Relaxed crystal structures

As2O2Cl6 (P21/c), relaxed in r2SCAN+D4:
{"group": "P2_1/c", "cell": {"a": 8.103, "b": 6.141, "c": 10.266, "beta": 112.32}, "sites": [["As", "4e", 0.1595, 0.0589, 0.4894], ["O", "4e", 0.0207, 0.6901, 0.9937], ["Cl", "4e", 0.156, 0.5399, 0.7896], ["Cl", "4e", 0.2948, 0.129, 0.992], ["Cl", "4e", 0.3789, 0.5725, 0.1627]]}

Cl2·H2O (P21), relaxed in r2SCAN+D4:
{"group": "P2_1", "cell": {"a": 6.428, "b": 4.273, "c": 7.852, "beta": 129.29}, "sites": [["O", "2a", 0.1273, 0, 0.0079], ["H", "2a", 0.0358, 0.1941, -0.001], ["H", "2a", 0.3088, 0.0143, 0.1446], ["Cl", "2a", 0.2446, 0.0103, 0.757], ["Cl", "2a", 0.3829, 0.0051, 0.585]]}

Cl2·H2O (P21), relaxed in PBE+D3:
{"group": "P2_1", "cell": {"a": 6.754, "b": 4.307, "c": 7.077, "beta": 120.41}, "sites": [["O", "2a", 0.1211, 0, 0.0202], ["H", "2a", 0.0315, 0.1983, -0.0086], ["H", "2a", 0.2701, 0.0362, 0.1525], ["Cl", "2a", 0.2458, -0.1653, 0.7669], ["Cl", "2a", 0.3684, -0.3447, 0.5759]]}

(Cl2)2·H2O (Fdd2), relaxed in r2SCAN+D4:
{"group": "Fdd2", "cell": {"a": 21.975, "b": 13.42, "c": 3.733}, "sites": [["O", "8a", 0, 0, 0], ["H", "16b", 0.0053, 0.0564, -0.1581], ["Cl", "16b", 0.1082, -0.0077, 0.2687], ["Cl", "16b", 0.1936, -0.0097, 0.471]]}

Cl2·H2O (P2/c), relaxed in r2SCAN+D4:
{"group": "P2/c", "cell": {"a": 5.241, "b": 3.668, "c": 13.464, "beta": 143.42}, "sites": [["O", "2e", 0, 0.3971, 0.25], ["H", "4g", 0.2425, 0.5589, 0.3179], ["Cl", "4g", -0.0361, 0.1053, 0.0581]]}

SO2Cl2 (Fdd2), relaxed in r2SCAN+D4:
{"group": "Fdd2", "cell": {"a": 14.835, "b": 10.128, "c": 5.678}, "sites": [["S", "8a", 0, 0, 0], ["O", "16b", 0.0762, 0.0515, -0.1213], ["Cl", "16b", 0.044, -0.1397, 0.2247]]}

(SO2)(Cl2)2 (Fdd2), relaxed in r2SCAN+D4:
{"group": "Fdd2", "cell": {"a": 26.607, "b": 13.476, "c": 3.906}, "sites": [["S", "8a", 0, 0, 0], ["O", "16b", 0.044, -0.0278, 0.1944], ["Cl", "16b", 0.1377, -0.037, -0.1252], ["Cl", "16b", 0.2055, -0.023, -0.3423]]}

(SOCl2)(Cl2) (Cm), relaxed in r2SCAN+D4:
{"group": "Cm", "cell": {"a": 9.622, "b": 9.258, "c": 3.855, "beta": 92.95}, "sites": [["S", "2a", 0, 0, 0], ["O", "2a", 0.1333, 0, -0.156], ["Cl", "4b", -0.1149, 0.1706, -0.2247], ["Cl", "2a", 0.39, 0, 0.2569], ["Cl", "2a", 0.5861, 0, 0.4521]]}

(SeO2)(Cl2)2 (Fdd2), relaxed in r2SCAN+D4:
{"group": "Fdd2", "cell": {"a": 25.675, "b": 13.216, "c": 3.946}, "sites": [["Se", "8a", 0, 0, 0], ["O", "16b", 0.0483, -0.0337, 0.2414], ["Cl", "16b", 0.1347, -0.043, -0.0813], ["Cl", "16b", 0.2042, -0.0324, -0.3181]]}
